Relaxed point defects in HfTiPd6 (P63/mmc)

Each is one defect in a periodic cell, named by the atoms that it adds and removes. Nearby atoms may have rearranged, and its site needn't be the most stable one. Unless it was free, the lattice is the bulk crystal's, which may come from another functional.

One interstitial Cl atom (ClHf8Pd48Ti8), relaxed in r2SCAN with the lattice free:
65
Lattice="0 0.0015 -9.2081 -5.6189 -9.7036 0.0016 -5.6189 9.7036 -0.0016" pbc="T T T"
Pd -8.394 -0.044 -9.206
Pd -2.84 -0.044 -9.206
Pd -6.948 2.437 -9.19
Pd -4.286 2.437 -9.19
Cl -5.617 -7.577 -7.888
Ti -5.617 3.224 -6.961
Pd -7.019 -4.008 -6.945
Pd -4.215 -4.008 -6.945
Ti -8.421 -1.626 -6.89
Pd -5.617 -1.637 -6.921
Ti -2.813 -1.626 -6.89
Pd -7 0.829 -6.901
Pd -4.234 0.829 -6.901
Pd -8.407 3.206 -6.942
Pd -2.827 3.206 -6.942
Pd -6.999 5.674 -6.934
Pd -4.236 5.674 -6.934
Pd -5.617 8.032 -6.931
Pd -9.66 0.614 -6.828
Pd -1.575 0.614 -6.828
Ti -5.617 -6.021 -6.36
Pd -9.833 -2.415 -4.619
Pd -7.043 -2.368 -4.628
Pd -4.191 -2.368 -4.628
Pd -1.401 -2.415 -4.619
Hf -5.617 0.011 -4.601
Pd -9.807 2.42 -4.6
Pd -1.427 2.42 -4.6
Pd -7.01 2.451 -4.629
Pd -4.224 2.451 -4.629
Hf -8.4 4.868 -4.646
Pd -5.617 4.872 -4.631
Hf -2.834 4.868 -4.646
Hf -5.617 9.678 -4.591
Pd -8.394 0.021 -4.545
Pd -2.84 0.021 -4.545
Pd -5.617 -4.639 -4.445
Pd -5.617 -8.067 -2.372
Pd -7.004 -5.607 -2.368
Pd -4.23 -5.607 -2.368
Ti -8.344 1.607 -2.388
Ti -2.89 1.607 -2.388
Pd -8.431 -3.197 -2.325
Pd -2.803 -3.197 -2.325
Pd -9.807 -0.824 -2.31
Pd -7.028 -0.826 -2.298
Pd -4.206 -0.826 -2.298
Pd -1.427 -0.824 -2.31
Pd -5.617 1.648 -2.325
Pd -6.996 4.044 -2.329
Pd -4.238 4.044 -2.329
Ti -5.617 6.478 -2.313
Ti -5.617 -3.227 -2.156
Pd -9.553 2.379 -0.366
Pd -1.681 2.379 -0.366
Pd -5.617 -4.856 -0.073
Hf -5.617 9.605 -0.107
Pd -9.827 -2.426 -0.016
Pd -7.02 -2.429 -0.01
Pd -4.214 -2.429 -0.01
Pd -1.407 -2.426 -0.016
Hf -5.617 0 -0.004
Hf -8.403 4.866 -0.043
Pd -5.617 4.877 -0.038
Hf -2.831 4.866 -0.043
